Relaxed structures from a DFT study of Bi on Ta's site at the coherent twin boundary on (112) in Ta (Im-3m)

They can include metastable forms and reference structures, such as a clean host or a free molecule. Learned potentials proposed many of the starting structures, and made any amorphous part.

A guest at one site (BiTa155), relaxed in r2SCAN with the slip held:
156
Lattice="0 -9.348 0 8.5867 4.674 0 0 0 35.1495" pbc="T T T"
Ta 0.503 -7.011 0.638
Ta 3.363 -7.011 0.648
Ta 0.504 -2.337 0.629
Ta 3.364 -2.337 0.638
Ta 6.22 -2.337 0.646
Ta 6.225 2.337 0.643
Ta 2.413 -4.677 1.984
Ta 5.277 -4.681 2
Ta 8.141 -4.68 1.979
Ta 2.413 0.003 1.984
Ta 5.277 0.007 2
Ta 8.141 0.006 1.979
Ta 1.452 -7.011 3.337
Ta 1.453 -2.337 3.321
Ta 4.315 -2.337 3.341
Ta 7.17 -2.337 3.303
Ta 4.322 2.337 3.342
Ta 7.176 2.337 3.336
Ta 0.487 -4.661 4.671
Ta 3.353 -4.685 4.7
Ta 6.216 -4.684 4.698
Ta 0.487 -0.013 4.671
Ta 3.353 0.011 4.7
Ta 6.216 0.01 4.698
Ta 8.073 -2.337 5.93
Ta 2.4 -7.011 6.038
Ta 2.408 -2.337 5.995
Ta 5.257 -2.337 6.047
Ta 8.104 2.337 6.04
Ta 5.227 2.337 6.062
Ta 1.455 -4.596 7.306
Ta 1.455 -0.078 7.306
Ta 4.283 -4.669 7.385
Ta 7.134 -4.693 7.351
Ta 4.283 -0.005 7.385
Ta 7.134 0.019 7.351
Bi 0.541 -7.011 8.703
Ta 3.512 -7.011 8.822
Ta 0.564 -2.337 8.762
Ta 3.379 -2.337 8.755
Ta 6.199 -2.337 8.762
Ta 6.338 2.337 8.784
Ta 2.066 -4.667 10.133
Ta 4.888 -4.67 10.138
Ta 7.718 -4.682 10.14
Ta 2.066 -0.007 10.133
Ta 4.888 -0.004 10.138
Ta 7.718 0.008 10.14
Ta 0.009 -2.337 11.53
Ta 2.882 -2.337 11.542
Ta 5.754 -2.337 11.533
Ta 5.756 2.337 11.534
Ta 0.034 -7.011 11.588
Ta 2.933 -7.011 11.59
Ta 0.976 -4.68 12.843
Ta 3.836 -4.661 12.848
Ta 6.709 -4.672 12.843
Ta 0.976 0.006 12.843
Ta 3.836 -0.013 12.848
Ta 6.709 -0.002 12.843
Ta 1.931 -7.011 14.211
Ta 1.926 -2.337 14.199
Ta 4.793 -2.337 14.201
Ta 7.658 -2.337 14.233
Ta 4.804 2.337 14.197
Ta 7.658 2.337 14.197
Ta 0.029 -4.671 15.548
Ta 5.753 -4.674 15.541
Ta 0.029 -0.003 15.548
Ta 5.753 0 15.541
Ta 2.889 -4.67 15.55
Ta 2.889 -0.004 15.55
Ta 0.981 -7.011 16.893
Ta 3.839 -7.011 16.889
Ta 0.969 -2.337 16.898
Ta 3.832 -2.337 16.897
Ta 6.698 -2.337 16.894
Ta 6.695 2.337 16.889
Ta 1.922 -4.672 18.246
Ta 4.784 -4.673 18.243
Ta 7.645 -4.676 18.246
Ta 1.922 -0.002 18.246
Ta 4.784 -0.001 18.243
Ta 7.645 0.002 18.246
Ta 0.008 -7.011 19.591
Ta 2.869 -7.011 19.588
Ta 0.003 -2.337 19.594
Ta 2.87 -2.337 19.591
Ta 5.734 -2.337 19.587
Ta 5.728 2.337 19.591
Ta 0.957 -4.673 20.939
Ta 3.82 -4.674 20.938
Ta 6.682 -4.674 20.935
Ta 0.957 -0.001 20.939
Ta 3.82 0 20.938
Ta 6.682 0 20.935
Ta 1.915 -7.011 22.284
Ta 1.916 -2.337 22.286
Ta 4.78 -2.337 22.284
Ta 7.641 -2.337 22.284
Ta 4.776 2.337 22.287
Ta 7.639 2.337 22.287
Ta 0.02 -4.674 23.638
Ta 2.882 -4.675 23.637
Ta 5.744 -4.674 23.637
Ta 0.02 0 23.638
Ta 2.882 0.001 23.637
Ta 5.744 0 23.637
Ta 0.972 -7.011 24.942
Ta 3.833 -7.011 24.942
Ta 0.972 -2.337 24.941
Ta 3.835 -2.337 24.941
Ta 6.695 -2.337 24.942
Ta 6.696 2.337 24.942
Ta 1.83 -4.675 26.342
Ta 4.693 -4.674 26.344
Ta 7.555 -4.674 26.343
Ta 1.83 0.001 26.342
Ta 4.693 0 26.344
Ta 7.555 0 26.343
Ta 0.406 -7.011 27.688
Ta 3.269 -7.011 27.688
Ta 0.409 -2.337 27.688
Ta 3.271 -2.337 27.691
Ta 6.132 -2.337 27.691
Ta 6.132 2.337 27.691
Ta 2.417 -4.673 29.087
Ta 5.279 -4.674 29.09
Ta 8.141 -4.674 29.087
Ta 2.417 0 29.087
Ta 5.279 0 29.09
Ta 8.141 0 29.087
Ta 1.469 -7.011 30.391
Ta 1.469 -2.337 30.392
Ta 4.331 -2.337 30.397
Ta 7.193 -2.337 30.396
Ta 4.331 2.337 30.393
Ta 7.192 2.337 30.392
Ta 0.504 -4.675 31.743
Ta 3.367 -4.674 31.748
Ta 6.229 -4.674 31.748
Ta 0.504 0.001 31.743
Ta 3.367 0 31.748
Ta 6.229 0 31.748
Ta 2.408 -7.011 33.094
Ta 2.409 -2.337 33.092
Ta 5.27 -2.337 33.099
Ta 8.134 -2.337 33.092
Ta 5.27 2.337 33.093
Ta 8.131 2.337 33.087
Ta 1.455 -4.675 34.435
Ta 4.316 -4.676 34.445
Ta 7.178 -4.675 34.439
Ta 1.455 0.001 34.435
Ta 4.316 0.002 34.445
Ta 7.178 0.001 34.439

A guest at one site (BiTa155), relaxed in r2SCAN with the slip held:
156
Lattice="0 -9.348 0 8.5867 4.674 0 0 0 35.1495" pbc="T T T"
Ta 0.491 -7.003 0.627
Ta 3.349 -7.01 0.631
Ta 0.491 -2.345 0.627
Ta 3.349 -2.338 0.631
Ta 6.212 -2.33 0.649
Ta 6.212 2.33 0.649
Ta 8.116 -4.674 1.942
Ta 2.401 -4.674 1.964
Ta 5.261 -4.674 1.984
Ta 2.409 0 1.99
Ta 5.28 0 1.987
Ta 8.125 0 1.993
Ta 1.454 -6.995 3.319
Ta 1.454 -2.353 3.319
Ta 4.319 -2.329 3.342
Ta 4.319 2.329 3.342
Ta 7.184 -2.336 3.351
Ta 7.184 2.336 3.351
Ta 0.466 0 4.536
Ta 3.4 -4.674 4.647
Ta 0.503 -4.674 4.697
Ta 6.244 -4.674 4.696
Ta 3.375 0 4.678
Ta 6.207 0 4.698
Ta 2.452 -6.916 5.98
Ta 2.452 -2.432 5.98
Ta 8.131 -2.33 6.039
Ta 8.131 2.33 6.039
Ta 5.281 -2.35 6.059
Ta 5.281 2.35 6.059
Bi 1.478 0 7.288
Ta 1.45 -4.674 7.368
Ta 4.288 -4.674 7.369
Ta 7.124 -4.674 7.389
Ta 4.427 0 7.359
Ta 7.216 0 7.369
Ta 0.586 -6.96 8.815
Ta 3.477 -6.984 8.785
Ta 0.586 -2.388 8.815
Ta 3.477 -2.364 8.785
Ta 6.327 -2.347 8.782
Ta 6.327 2.347 8.782
Ta 2.002 -4.674 10.13
Ta 4.869 0 10.105
Ta 7.735 0 10.134
Ta 4.847 -4.674 10.155
Ta 7.638 -4.674 10.226
Ta 1.969 0 10.201
Ta 2.843 -7.025 11.528
Ta 2.843 -2.323 11.528
Ta 5.706 -2.342 11.538
Ta 8.579 -2.337 11.534
Ta 5.706 2.342 11.538
Ta 8.579 2.337 11.534
Ta 3.826 0 12.822
Ta 6.677 0 12.845
Ta 0.941 -4.674 12.853
Ta 3.795 -4.674 12.854
Ta 6.653 -4.674 12.877
Ta 0.953 0 12.854
Ta 1.928 -7.009 14.198
Ta 1.928 -2.339 14.198
Ta 4.784 -2.333 14.202
Ta 7.649 -2.33 14.2
Ta 4.784 2.333 14.202
Ta 7.649 2.33 14.2
Ta 5.747 -4.674 15.547
Ta 0.028 0 15.544
Ta 2.893 0 15.54
Ta 5.747 0 15.547
Ta 0.019 -4.674 15.555
Ta 2.884 -4.674 15.551
Ta 0.983 -7.011 16.896
Ta 3.843 -7.012 16.898
Ta 0.983 -2.337 16.896
Ta 3.843 -2.336 16.898
Ta 6.708 -2.338 16.898
Ta 6.708 2.338 16.898
Ta 1.935 -4.674 18.242
Ta 4.801 -4.674 18.242
Ta 7.662 -4.674 18.245
Ta 1.935 0 18.24
Ta 4.796 0 18.245
Ta 7.657 0 18.249
Ta 0.026 -7.011 19.591
Ta 2.888 -7.011 19.589
Ta 0.026 -2.337 19.591
Ta 2.888 -2.337 19.589
Ta 5.751 -2.336 19.59
Ta 5.751 2.336 19.59
Ta 0.981 -4.674 20.938
Ta 3.843 -4.674 20.937
Ta 6.705 -4.674 20.937
Ta 0.98 0 20.938
Ta 3.843 0 20.939
Ta 6.705 0 20.94
Ta 1.939 -7.011 22.284
Ta 1.939 -2.337 22.284
Ta 4.802 -2.337 22.285
Ta 7.663 -2.337 22.286
Ta 4.802 2.337 22.285
Ta 7.663 2.337 22.286
Ta 0.041 -4.674 23.637
Ta 2.904 -4.674 23.636
Ta 5.766 -4.674 23.637
Ta 0.042 0 23.637
Ta 2.904 0 23.635
Ta 5.766 0 23.638
Ta 0.99 -7.01 24.942
Ta 3.853 -7.011 24.942
Ta 0.99 -2.338 24.942
Ta 3.853 -2.337 24.942
Ta 6.714 -2.338 24.944
Ta 6.714 2.338 24.944
Ta 1.84 -4.674 26.342
Ta 4.704 -4.674 26.342
Ta 7.567 -4.674 26.342
Ta 1.84 0 26.338
Ta 4.702 0 26.342
Ta 7.563 0 26.341
Ta 0.396 -7.011 27.686
Ta 3.258 -7.012 27.685
Ta 0.396 -2.337 27.686
Ta 3.258 -2.336 27.685
Ta 6.12 -2.338 27.688
Ta 6.12 2.338 27.688
Ta 2.399 -4.674 29.087
Ta 5.262 -4.674 29.091
Ta 8.122 -4.674 29.092
Ta 2.4 0 29.083
Ta 5.261 0 29.088
Ta 8.125 0 29.087
Ta 1.446 -7.012 30.39
Ta 1.446 -2.336 30.39
Ta 4.31 -2.335 30.394
Ta 7.171 -2.337 30.396
Ta 4.31 2.335 30.394
Ta 7.171 2.337 30.396
Ta 0.479 -4.674 31.741
Ta 3.345 -4.674 31.741
Ta 6.207 -4.674 31.749
Ta 0.483 0 31.742
Ta 3.344 0 31.743
Ta 6.204 0 31.744
Ta 2.385 -7.011 33.084
Ta 2.385 -2.337 33.084
Ta 5.247 -2.335 33.092
Ta 8.11 -2.337 33.09
Ta 5.247 2.335 33.092
Ta 8.11 2.337 33.09
Ta 1.434 -4.674 34.429
Ta 4.295 -4.674 34.434
Ta 1.439 0 34.438
Ta 4.297 0 34.449
Ta 7.155 0 34.443
Ta 7.154 -4.674 34.451

A guest at one site (BiTa155), relaxed in r2SCAN with the slip held:
156
Lattice="0 -9.348 0 8.5867 4.674 0 0 0 35.1495" pbc="T T T"
Ta 0.489 -7.011 0.601
Ta 3.361 -7.011 0.641
Ta 0.494 -2.337 0.641
Ta 3.354 -2.337 0.627
Ta 6.216 -2.337 0.643
Ta 6.226 2.337 0.629
Ta 2.402 -4.665 1.982
Ta 5.267 -4.681 1.995
Ta 8.136 -4.671 1.991
Ta 2.402 -0.009 1.982
Ta 5.267 0.007 1.995
Ta 8.136 -0.003 1.991
Ta 1.423 -7.011 3.231
Ta 1.441 -2.337 3.345
Ta 4.337 -2.337 3.298
Ta 7.186 -2.337 3.347
Ta 4.328 2.337 3.326
Ta 7.157 2.337 3.327
Ta 3.403 -4.593 4.646
Ta 3.403 -0.081 4.646
Ta 0.484 -4.667 4.676
Ta 6.236 -4.67 4.697
Ta 0.484 -0.007 4.676
Ta 6.236 -0.004 4.697
Ta 2.387 -2.337 6.048
Ta 8.155 2.337 6.043
Bi 2.409 -7.011 6.056
Ta 5.212 -2.337 6.057
Ta 8.023 -2.337 6.063
Ta 5.362 2.337 6.053
Ta 4.289 -4.68 7.388
Ta 7.148 -4.672 7.371
Ta 1.397 -4.589 7.402
Ta 1.397 -0.085 7.402
Ta 4.289 0.006 7.388
Ta 7.148 -0.002 7.371
Ta 0.557 -7.011 8.787
Ta 0.567 -2.337 8.825
Ta 3.453 -2.337 8.775
Ta 6.329 -2.337 8.79
Ta 6.311 2.337 8.782
Ta 3.497 -7.011 8.884
Ta 2.025 -4.676 10.136
Ta 4.892 -4.669 10.128
Ta 7.753 -4.676 10.134
Ta 2.025 0.002 10.136
Ta 4.892 -0.005 10.128
Ta 7.753 0.002 10.134
Ta 0.012 -7.011 11.526
Ta 2.872 -2.337 11.535
Ta 5.735 -2.337 11.537
Ta 5.734 2.337 11.534
Ta 2.882 -7.011 11.561
Ta 0.013 -2.337 11.56
Ta 0.967 -4.674 12.846
Ta 3.833 -4.671 12.844
Ta 6.691 -4.672 12.845
Ta 0.967 0 12.846
Ta 3.833 -0.003 12.844
Ta 6.691 -0.002 12.845
Ta 1.934 -7.011 14.195
Ta 1.933 -2.337 14.198
Ta 4.794 -2.337 14.196
Ta 7.658 -2.337 14.194
Ta 4.795 2.337 14.196
Ta 7.654 2.337 14.197
Ta 0.024 -4.675 15.545
Ta 2.886 -4.673 15.547
Ta 5.749 -4.672 15.545
Ta 0.024 0.001 15.545
Ta 2.886 -0.001 15.547
Ta 5.749 -0.002 15.545
Ta 0.977 -7.011 16.891
Ta 3.838 -7.011 16.894
Ta 0.977 -2.337 16.894
Ta 3.839 -2.337 16.891
Ta 6.703 -2.337 16.893
Ta 6.7 2.337 16.892
Ta 1.925 -4.674 18.239
Ta 4.787 -4.674 18.239
Ta 7.649 -4.674 18.239
Ta 1.925 0 18.239
Ta 4.787 0 18.239
Ta 7.649 0 18.239
Ta 0.01 -7.011 19.586
Ta 2.872 -7.011 19.587
Ta 0.01 -2.337 19.587
Ta 2.872 -2.337 19.589
Ta 5.735 -2.337 19.587
Ta 5.734 2.337 19.587
Ta 0.964 -4.674 20.934
Ta 3.826 -4.674 20.935
Ta 6.688 -4.674 20.935
Ta 0.964 0 20.934
Ta 3.826 0 20.935
Ta 6.688 0 20.935
Ta 1.922 -7.011 22.281
Ta 1.922 -2.337 22.281
Ta 4.785 -2.337 22.281
Ta 7.647 -2.337 22.281
Ta 4.784 2.337 22.282
Ta 7.645 2.337 22.281
Ta 0.025 -4.674 23.633
Ta 2.887 -4.674 23.634
Ta 5.75 -4.674 23.634
Ta 0.025 0 23.633
Ta 2.887 0 23.634
Ta 5.75 0 23.634
Ta 0.975 -7.011 24.938
Ta 3.837 -7.011 24.939
Ta 0.976 -2.337 24.937
Ta 3.839 -2.337 24.939
Ta 6.699 -2.337 24.939
Ta 6.701 2.337 24.939
Ta 1.832 -4.674 26.338
Ta 4.695 -4.675 26.34
Ta 7.558 -4.674 26.339
Ta 1.832 0 26.338
Ta 4.695 0.001 26.34
Ta 7.558 0 26.339
Ta 0.404 -7.011 27.687
Ta 3.266 -7.011 27.685
Ta 0.405 -2.337 27.682
Ta 3.267 -2.337 27.685
Ta 6.129 -2.337 27.686
Ta 6.129 2.337 27.685
Ta 2.411 -4.674 29.084
Ta 5.274 -4.674 29.087
Ta 8.136 -4.674 29.086
Ta 2.411 0 29.084
Ta 5.274 0 29.087
Ta 8.136 0 29.086
Ta 1.464 -7.011 30.389
Ta 1.46 -2.337 30.387
Ta 4.326 -2.337 30.389
Ta 7.188 -2.337 30.393
Ta 4.326 2.337 30.391
Ta 7.186 2.337 30.389
Ta 0.499 -4.674 31.738
Ta 3.361 -4.674 31.738
Ta 6.223 -4.675 31.741
Ta 0.499 0 31.738
Ta 3.361 0 31.738
Ta 6.223 0.001 31.741
Ta 2.406 -7.011 33.094
Ta 2.404 -2.337 33.085
Ta 5.262 -2.337 33.084
Ta 8.121 -2.337 33.096
Ta 5.265 2.337 33.095
Ta 8.124 2.337 33.092
Ta 1.447 -4.668 34.434
Ta 4.308 -4.674 34.435
Ta 7.171 -4.678 34.447
Ta 1.447 -0.006 34.434
Ta 4.308 0 34.435
Ta 7.171 0.004 34.447

A guest at one site (BiTa155), relaxed in r2SCAN with the slip held:
156
Lattice="0 -9.348 0 8.5867 4.674 0 0 0 35.1495" pbc="T T T"
Ta 0.485 -7.005 0.638
Ta 3.4 -6.927 0.597
Ta 3.4 -2.421 0.597
Ta 0.485 -2.343 0.638
Ta 6.233 -2.342 0.654
Ta 6.233 2.342 0.654
Ta 2.407 -4.674 2.005
Ta 5.228 -4.674 2.01
Ta 8.018 -4.674 2.005
Bi 2.407 0 2
Ta 5.382 0 1.999
Ta 8.175 0 2
Ta 1.408 -6.928 3.411
Ta 1.408 -2.42 3.411
Ta 4.322 -2.342 3.372
Ta 7.164 -2.334 3.356
Ta 4.322 2.342 3.372
Ta 7.164 2.334 3.356
Ta 3.366 -4.674 4.709
Ta 6.235 -4.674 4.726
Ta 0.481 0 4.724
Ta 6.211 0 4.713
Ta 0.47 -4.674 4.755
Ta 3.388 0 4.821
Ta 2.397 -7.004 6.075
Ta 2.397 -2.344 6.075
Ta 5.251 -2.34 6.064
Ta 8.118 -2.344 6.066
Ta 5.251 2.34 6.064
Ta 8.118 2.344 6.066
Ta 1.441 -4.674 7.395
Ta 4.303 -4.674 7.375
Ta 7.154 -4.674 7.385
Ta 1.443 0 7.372
Ta 4.309 0 7.413
Ta 7.168 0 7.376
Ta 0.582 -7.012 8.784
Ta 3.441 -7.009 8.785
Ta 0.582 -2.336 8.784
Ta 3.441 -2.339 8.785
Ta 6.307 -2.342 8.774
Ta 6.307 2.342 8.774
Ta 2.016 -4.674 10.136
Ta 4.88 -4.674 10.125
Ta 7.741 -4.674 10.126
Ta 2.016 0 10.123
Ta 4.883 0 10.133
Ta 7.744 0 10.125
Ta 0.011 -7.011 11.53
Ta 2.874 -7.013 11.533
Ta 0.011 -2.337 11.53
Ta 2.874 -2.335 11.533
Ta 5.736 -2.341 11.531
Ta 5.736 2.341 11.531
Ta 0.962 -4.674 12.837
Ta 3.825 -4.674 12.837
Ta 6.687 -4.674 12.837
Ta 0.964 0 12.834
Ta 3.827 0 12.838
Ta 6.686 0 12.832
Ta 1.928 -7.011 14.188
Ta 1.928 -2.337 14.188
Ta 4.79 -2.337 14.188
Ta 7.652 -2.337 14.187
Ta 4.79 2.337 14.188
Ta 7.652 2.337 14.187
Ta 0.023 -4.674 15.536
Ta 2.886 -4.674 15.537
Ta 5.748 -4.674 15.536
Ta 0.024 0 15.535
Ta 2.886 0 15.537
Ta 5.749 0 15.536
Ta 0.978 -7.012 16.883
Ta 3.84 -7.011 16.884
Ta 0.978 -2.336 16.883
Ta 3.84 -2.337 16.884
Ta 6.702 -2.337 16.883
Ta 6.702 2.337 16.883
Ta 1.926 -4.674 18.232
Ta 4.788 -4.674 18.231
Ta 7.651 -4.674 18.232
Ta 1.926 0 18.232
Ta 4.789 0 18.232
Ta 7.651 0 18.231
Ta 0.013 -7.011 19.58
Ta 2.875 -7.012 19.58
Ta 0.013 -2.337 19.58
Ta 2.875 -2.336 19.58
Ta 5.738 -2.337 19.58
Ta 5.738 2.337 19.58
Ta 0.968 -4.674 20.927
Ta 3.83 -4.674 20.927
Ta 6.692 -4.674 20.927
Ta 0.967 0 20.928
Ta 3.83 0 20.928
Ta 6.692 0 20.926
Ta 1.926 -7.011 22.275
Ta 1.926 -2.337 22.275
Ta 4.788 -2.337 22.275
Ta 7.65 -2.337 22.275
Ta 4.788 2.337 22.275
Ta 7.65 2.337 22.275
Ta 0.029 -4.674 23.627
Ta 2.891 -4.674 23.628
Ta 5.753 -4.674 23.627
Ta 0.028 0 23.629
Ta 2.891 0 23.627
Ta 5.754 0 23.626
Ta 0.978 -7.012 24.933
Ta 3.841 -7.012 24.932
Ta 0.978 -2.336 24.933
Ta 3.841 -2.336 24.932
Ta 6.703 -2.338 24.932
Ta 6.703 2.338 24.932
Ta 1.832 -4.674 26.332
Ta 4.694 -4.674 26.332
Ta 7.561 -4.674 26.339
Ta 1.837 0 26.332
Ta 4.698 0 26.334
Ta 7.558 0 26.331
Ta 0.406 -7.01 27.679
Ta 3.267 -7.012 27.677
Ta 0.406 -2.338 27.679
Ta 3.267 -2.336 27.677
Ta 6.13 -2.336 27.679
Ta 6.13 2.336 27.679
Ta 2.414 -4.674 29.077
Ta 5.275 -4.674 29.075
Ta 8.134 -4.674 29.089
Ta 2.416 0 29.083
Ta 5.278 0 29.086
Ta 8.139 0 29.083
Ta 1.465 -7.006 30.384
Ta 1.465 -2.342 30.384
Ta 4.326 -2.336 30.384
Ta 7.189 -2.333 30.394
Ta 4.326 2.336 30.384
Ta 7.189 2.333 30.394
Ta 0.495 -4.674 31.744
Ta 3.356 -4.674 31.731
Ta 6.218 -4.674 31.74
Ta 0.49 0 31.707
Ta 3.364 0 31.744
Ta 6.23 0 31.734
Ta 2.397 -7.003 33.087
Ta 2.397 -2.345 33.087
Ta 5.263 -2.331 33.097
Ta 8.13 -2.336 33.098
Ta 5.263 2.331 33.097
Ta 8.13 2.336 33.098
Ta 1.415 0 34.336
Ta 4.331 -4.674 34.404
Ta 7.178 -4.674 34.444
Ta 4.324 0 34.431
Ta 7.148 0 34.434
Ta 1.436 -4.674 34.452

A guest at one site (BiTa155), relaxed in r2SCAN with the slip held:
156
Lattice="0 -9.348 0 8.5867 4.674 0 0 0 35.1495" pbc="T T T"
Bi 0.495 -7.011 0.655
Ta 3.466 -7.011 0.653
Ta 0.495 -2.337 0.655
Ta 3.317 -2.337 0.659
Ta 6.112 -2.337 0.656
Ta 6.26 2.337 0.651
Ta 2.417 -4.665 2.018
Ta 5.256 -4.679 2.004
Ta 2.417 -0.009 2.018
Ta 5.256 0.005 2.004
Ta 8.088 -4.758 2.063
Ta 8.088 0.084 2.063
Ta 1.465 -2.337 3.359
Ta 4.335 -2.337 3.376
Ta 7.166 -2.337 3.372
Ta 4.311 2.337 3.366
Ta 7.157 2.337 3.407
Ta 1.482 -7.011 3.468
Ta 0.502 -4.667 4.724
Ta 3.357 -4.672 4.709
Ta 6.221 -4.668 4.709
Ta 0.502 -0.007 4.724
Ta 3.357 -0.002 4.709
Ta 6.221 -0.006 4.709
Ta 2.403 -7.011 6.103
Ta 2.396 -2.337 6.067
Ta 5.247 -2.337 6.075
Ta 8.114 -2.337 6.067
Ta 5.261 2.337 6.07
Ta 8.123 2.337 6.083
Ta 1.444 -4.67 7.385
Ta 4.307 -4.669 7.371
Ta 7.17 -4.673 7.381
Ta 1.444 -0.004 7.385
Ta 4.307 -0.005 7.371
Ta 7.17 -0.001 7.381
Ta 0.582 -7.011 8.776
Ta 3.45 -7.011 8.774
Ta 0.585 -2.337 8.784
Ta 3.449 -2.337 8.775
Ta 6.309 -2.337 8.771
Ta 6.313 2.337 8.786
Ta 2.016 -4.673 10.132
Ta 4.879 -4.672 10.125
Ta 7.741 -4.673 10.128
Ta 2.016 -0.001 10.132
Ta 4.879 -0.002 10.125
Ta 7.741 -0.001 10.128
Ta 0.013 -7.011 11.527
Ta 2.873 -7.011 11.527
Ta 0.009 -2.337 11.529
Ta 2.872 -2.337 11.528
Ta 5.735 -2.337 11.526
Ta 5.734 2.337 11.526
Ta 0.96 -4.675 12.834
Ta 3.822 -4.673 12.832
Ta 6.684 -4.674 12.833
Ta 0.96 0.001 12.834
Ta 3.822 -0.001 12.832
Ta 6.684 0 12.833
Ta 1.926 -7.011 14.186
Ta 1.926 -2.337 14.186
Ta 4.788 -2.337 14.186
Ta 7.65 -2.337 14.185
Ta 4.788 2.337 14.184
Ta 7.65 2.337 14.186
Ta 0.022 -4.674 15.533
Ta 2.885 -4.674 15.534
Ta 5.746 -4.673 15.533
Ta 0.022 0 15.533
Ta 2.885 0 15.534
Ta 5.746 -0.001 15.533
Ta 0.977 -7.011 16.881
Ta 3.839 -7.011 16.881
Ta 0.977 -2.337 16.881
Ta 3.84 -2.337 16.881
Ta 6.701 -2.337 16.881
Ta 6.701 2.337 16.88
Ta 1.926 -4.674 18.23
Ta 4.789 -4.674 18.229
Ta 7.651 -4.674 18.229
Ta 1.926 0 18.23
Ta 4.789 0 18.229
Ta 7.651 0 18.229
Ta 0.014 -7.011 19.578
Ta 2.876 -7.011 19.578
Ta 0.014 -2.337 19.578
Ta 2.877 -2.337 19.579
Ta 5.738 -2.337 19.578
Ta 5.738 2.337 19.577
Ta 0.969 -4.674 20.925
Ta 3.831 -4.675 20.926
Ta 6.693 -4.674 20.925
Ta 0.969 0 20.925
Ta 3.831 0.001 20.926
Ta 6.693 0 20.925
Ta 1.927 -7.011 22.274
Ta 1.927 -2.337 22.273
Ta 4.789 -2.337 22.274
Ta 7.651 -2.337 22.273
Ta 4.79 2.337 22.273
Ta 7.652 2.337 22.273
Ta 0.031 -4.675 23.625
Ta 2.893 -4.674 23.626
Ta 5.756 -4.675 23.627
Ta 0.031 0.001 23.625
Ta 2.893 0 23.626
Ta 5.756 0.001 23.627
Ta 0.978 -7.011 24.932
Ta 3.843 -7.011 24.932
Ta 0.982 -2.337 24.93
Ta 3.843 -2.337 24.933
Ta 6.704 -2.337 24.931
Ta 6.705 2.337 24.93
Ta 1.837 -4.675 26.331
Ta 4.699 -4.676 26.334
Ta 7.561 -4.675 26.327
Ta 1.837 0.001 26.331
Ta 4.699 0.002 26.334
Ta 7.561 0.001 26.327
Ta 0.409 -7.011 27.683
Ta 3.269 -7.011 27.688
Ta 0.405 -2.337 27.675
Ta 3.265 -2.337 27.673
Ta 6.127 -2.337 27.685
Ta 6.129 2.337 27.684
Ta 2.407 -4.675 29.078
Ta 5.27 -4.679 29.088
Ta 8.133 -4.678 29.074
Ta 2.407 0.001 29.078
Ta 5.27 0.005 29.088
Ta 8.133 0.004 29.074
Ta 1.463 -7.011 30.392
Ta 1.455 -2.337 30.376
Ta 4.317 -2.337 30.388
Ta 7.174 -2.337 30.356
Ta 4.331 2.337 30.383
Ta 7.182 2.337 30.392
Ta 0.489 -4.667 31.735
Ta 3.356 -4.68 31.749
Ta 6.221 -4.676 31.749
Ta 0.489 -0.007 31.735
Ta 3.356 0.006 31.749
Ta 6.221 0.002 31.749
Ta 8.095 -2.337 32.991
Ta 2.411 -7.011 33.086
Ta 2.421 -2.337 33.052
Ta 5.267 -2.337 33.093
Ta 5.242 2.337 33.083
Ta 8.113 2.337 33.1
Ta 7.161 -4.683 34.441
Ta 1.489 -4.59 34.396
Ta 1.489 -0.084 34.396
Ta 7.161 0.009 34.441
Ta 4.321 -4.669 34.454
Ta 4.321 -0.005 34.454
